Relaxed point defects in K2MnAs2O7 (P-421m)

Each is one defect in a periodic cell, named by the atoms that it adds and removes. Nearby atoms may have rearranged, and its site needn't be the most stable one. Unless it was free, the lattice is the bulk crystal's, which may come from another functional.

One O vacancy (As12K12Mn6O41), relaxed in r2SCAN+U:
71
Lattice="0 -8.4317 -5.6831 8.4317 0 -5.6831 16.8634 -16.8634 -5.6831" pbc="T T T"
O 23.698 -24.569 -16.012
K 23.716 -22.424 -14.2
O 19.937 -18.034 -12.739
O 19.442 -21.769 -12.43
O 22.713 -20.421 -12.384
O 16.206 -18.507 -12.35
O 24.638 -18.497 -12.384
O 17.507 -15.217 -12.437
O 16.882 -21.097 -12.32
As 18.023 -13.807 -11.67
As 15.751 -19.967 -11.629
As 18.073 -22.287 -11.51
Mn 21.04 -21.096 -11.413
Mn 16.876 -16.855 -11.382
Mn 12.631 -12.657 -11.37
As 19.928 -18.04 -11.092
As 13.827 -15.707 -11.078
As 22.255 -15.712 -11.092
As 11.482 -9.589 -11.073
O 21.167 -16.952 -10.428
O 12.668 -16.883 -10.419
O 20.353 -19.482 -10.329
O 18.537 -17.454 -10.339
O 15.245 -16.202 -10.32
O 13.299 -14.291 -10.335
O 21.67 -14.321 -10.339
O 11.929 -11.036 -10.336
O 10.086 -9.027 -10.313
O 15.789 -20.004 -9.971
O 9.612 -13.828 -10.048
O 18.027 -13.812 -10.025
O 15.708 -11.492 -9.983
K 15.543 -14.059 -8.555
K 9.806 -11.259 -8.583
K 18.276 -11.325 -8.554
K 18.21 -19.502 -8.516
K 14.044 -18.258 -8.47
K 11.271 -15.485 -8.473
K 19.672 -15.456 -8.476
K 14.077 -9.863 -8.429
K 5.605 -9.82 -8.439
K 11.382 -7.167 -8.371
O 13.818 -15.721 -7.056
O 3.056 -9.572 -7.037
O 11.502 -9.608 -7.044
O 5.356 -7.271 -7.038
O 13.824 -7.286 -7.044
O 11.001 -13.291 -6.753
O 9.092 -6.797 -6.783
O 11.013 -4.876 -6.783
O 17.554 -15.225 -6.746
O 5.84 -11.978 -6.7
O 14.291 -11.992 -6.667
O 7.763 -10.056 -6.7
O 8.428 -4.213 -6.654
O 8.42 -12.636 -6.635
As 9.6 -5.385 -6.011
As 7.263 -11.479 -5.946
As 7.271 -3.055 -5.949
Mn 16.88 -16.824 -5.729
Mn 12.639 -12.66 -5.698
Mn 8.441 -8.415 -5.687
As 11.492 -9.61 -5.395
As 5.374 -7.266 -5.39
O 10.076 -9.082 -4.652
O 4.284 -8.5 -4.718
O 6.821 -7.714 -4.653
O 11.986 -11.029 -4.636
O 4.811 -5.87 -4.63
O 7.292 -3.076 -4.303
K 7.043 -5.59 -2.9
